Relaxed surfaces of Cs3LuH6 (P-1)

Miller indices refer to the conventional cell with roughly a = 6.9 Å, b = 7.0 Å, c = 11.9 Å, alpha = 76.1°, beta = 74.5°, gamma = 60.8°. A slab's termination, or an adsorbate's site, needn't be the most stable one. Unless it was free, the lattice is the bulk crystal's, which may come from another functional.

A (011) slab (12 Cs, 24 H and 4 Lu atoms), relaxed in r2SCAN with the first 16 atoms held:
40
Lattice="6.9584 0 0 0.2695 12.284 0 0 0 27.24" pbc="T T F"
H 1.951 1.278 11.862
H 4.998 1.284 12.045
H 3.471 3.876 12.031
Cs 7.04 3.968 12.214
H 0.809 6.916 12.24
Cs 3.885 10.601 12.221
H 7.022 9.804 12.283
Cs 3.544 6.547 13.348
Cs 0.38 12.248 13.892
Cs 3.574 2.543 15.026
Cs 6.998 8.193 15.019
H 3.861 8.991 14.957
H 3.115 11.878 15
H 0.184 2.635 15.21
H 5.616 5.226 15.195
H 1.704 5.233 15.379
Cs 3.99 9.755 8.494
H 0.484 6.923 9.201
Cs 3.316 5.737 9.429
H 6.783 9.921 9.359
H 3.593 0.305 9.644
Cs 0.03 0.672 9.558
H 2.009 3.035 9.675
H 5.062 3.08 9.723
H 2.319 8.721 10.532
Lu 0.272 8.34 10.722
Lu 3.531 2.132 10.773
H 5.147 7.959 10.863
H 5.736 10.836 16.377
Lu 0.124 4.379 16.467
Lu 3.652 10.455 16.518
H 1.605 10.073 16.708
H 5.552 3.431 17.517
H 1.646 3.476 17.565
H 7.021 6.206 17.596
Cs 3.625 5.839 17.682
Cs 0.339 0.773 17.811
H 4.1 8.874 17.881
H 3.44 11.872 18.039
Cs 6.893 9.04 18.746

A (001) slab (12 Cs, 24 H and 4 Lu atoms), relaxed in r2SCAN with the first 16 atoms held:
40
Lattice="6.9942 0 0 -0.1879 12.139 0 0 0 27.8604" pbc="T T F"
H 5.095 5.059 11.613
H 1.504 11.128 11.613
Cs 3.365 2.433 12.381
Cs 6.768 8.503 12.381
H 0.327 3.254 12.585
H 3.73 9.323 12.585
Cs 6.772 0.426 13.325
Cs 3.181 6.496 13.325
H 3.264 4.075 15.216
H 6.667 10.144 15.216
H 1.925 1.332 15.275
Cs 6.74 4.414 15.332
H 5.328 7.402 15.275
Cs 3.149 10.484 15.332
H 4.904 1.557 15.353
H 1.313 7.627 15.353
Cs 0.345 8.287 8.496
H 2.278 10.648 8.91
H 6.604 5.463 9.029
Cs 6.926 0.362 9.342
Cs 3.374 5.35 9.282
H 5.141 9.659 9.862
H 1.421 3.106 9.955
H 5.418 2.873 10.063
H 2.46 8.29 10.457
Lu 3.269 10.225 10.74
Lu 6.838 4.246 10.765
H 4.381 11.914 11.33
H 1.075 5.794 11.421
Lu 3.306 2.379 16.523
Lu 6.724 8.426 16.505
Cs 3.262 6.697 17.432
Cs 6.825 0.05 17.532
H 5.106 9.245 17.526
H 1.626 3.16 17.594
H 1.222 9.382 17.591
H 4.66 3.574 17.668
H 6.815 6.644 17.694
H 3.557 0.722 17.753
Cs 6.758 4.335 19.365

A (110) slab (12 Cs, 24 H and 4 Lu atoms), relaxed in r2SCAN with the first 16 atoms held:
40
Lattice="6.9942 0 0 -0.0888 12.0611 0 0 0 27.8072" pbc="T T F"
H 5.181 1.02 12.142
H 1.81 7.333 12.075
H 3.642 3.602 12.243
Cs 3.553 9.984 12.219
H 2.202 1.016 12.379
Cs 0.165 3.597 12.601
H 5.897 7.833 12.786
Cs -0.035 11.498 13.84
Cs 3.725 6.145 13.967
H 4.787 9.81 15.021
Cs 3.614 1.985 15.206
H 1.577 4.566 15.428
H 0.137 1.98 15.565
Cs 0.137 7.659 15.588
H 5.592 4.561 15.665
H 1.88 10.309 15.732
Cs 0.078 4.524 8.477
H 0.999 7.231 9.236
Cs 0.092 0.075 9.717
H 5.091 2.804 9.788
H 3.451 0.155 9.856
H 1.973 2.846 9.978
H 5.271 8.431 10.036
Cs 3.562 5.92 10.071
H 6.391 5.829 10.917
Lu 3.596 1.887 11.001
Lu 0.023 7.836 11.021
H 0.553 9.843 11.364
H 3.137 7.8 16.444
Lu 0.183 3.695 16.807
Lu 3.668 9.806 16.786
H 4.293 11.813 16.89
Cs 0.128 11.723 17.736
H 1.806 2.736 17.829
H 5.414 9.211 17.771
H 5.682 2.778 18.02
H 0.328 5.427 17.952
Cs 3.687 5.506 18.09
H 2.691 10.411 18.571
Cs 3.701 1.058 19.331

A (101) slab (18 Cs, 36 H and 6 Lu atoms), relaxed in r2SCAN with the first 22 atoms held:
60
Lattice="7.0522 0 0 -0.3539 12.1773 0 0 0 33.2222" pbc="T T F"
Cs 3.011 5.834 13.682
Cs 0.055 0.322 13.865
H 2.427 3.251 15.08
Cs 3.15 9.94 15.085
Cs 6.601 4.306 15.168
H 4.896 1.631 15.299
H 1.086 7.401 15.33
H 5.137 7.229 15.408
H 6.44 9.891 15.392
H 2.21 0.382 15.915
Lu 3.278 2.074 16.611
Lu 6.628 8.163 16.611
H 4.347 3.767 17.308
H 6.815 6.435 17.83
H 1.066 9.097 17.814
H 1.661 2.518 17.923
H 5.117 8.925 17.892
H 4.13 0.898 18.142
Cs 3.053 6.386 18.137
Cs 6.654 12.02 18.054
Cs 6.502 3.826 19.357
Cs 3.192 10.492 19.54
Cs 3.965 2.357 8.453
H 5.776 4.592 9.18
Cs 3.299 6.487 9.747
H 1.668 3.492 9.803
Cs -0.266 11.565 9.792
H 3.079 11.937 9.794
H 4.78 9.28 9.917
H 1.674 9.198 9.953
H 6.007 2.091 10.501
Lu 6.926 3.972 10.857
Lu 3.21 10.172 10.979
H 0.867 5.726 11.467
H 5.255 4.594 12.044
H 3.289 8.481 12.246
H 1.705 10.999 12.23
H 4.675 11.071 12.222
Cs 3.502 1.85 12.442
Cs 6.682 8.329 12.416
H 0.611 3.01 12.557
H 5.946 1.139 20.665
Cs 3.055 2.299 20.78
Cs 6.574 7.997 20.806
H 1.528 5.255 21
H 4.498 5.327 20.993
H 2.914 7.845 20.976
H 0.948 11.732 21.178
H 5.336 10.6 21.755
Lu 2.993 6.154 22.243
Lu 6.684 0.177 22.365
H 0.55 2.058 22.721
H 1.423 7.046 23.305
H 4.529 7.128 23.269
H 4.889 0.656 23.419
H 3.124 4.389 23.428
Cs 6.469 4.761 23.43
Cs 2.904 9.839 23.475
H 0.427 11.734 24.042
Cs 2.592 1.791 24.77
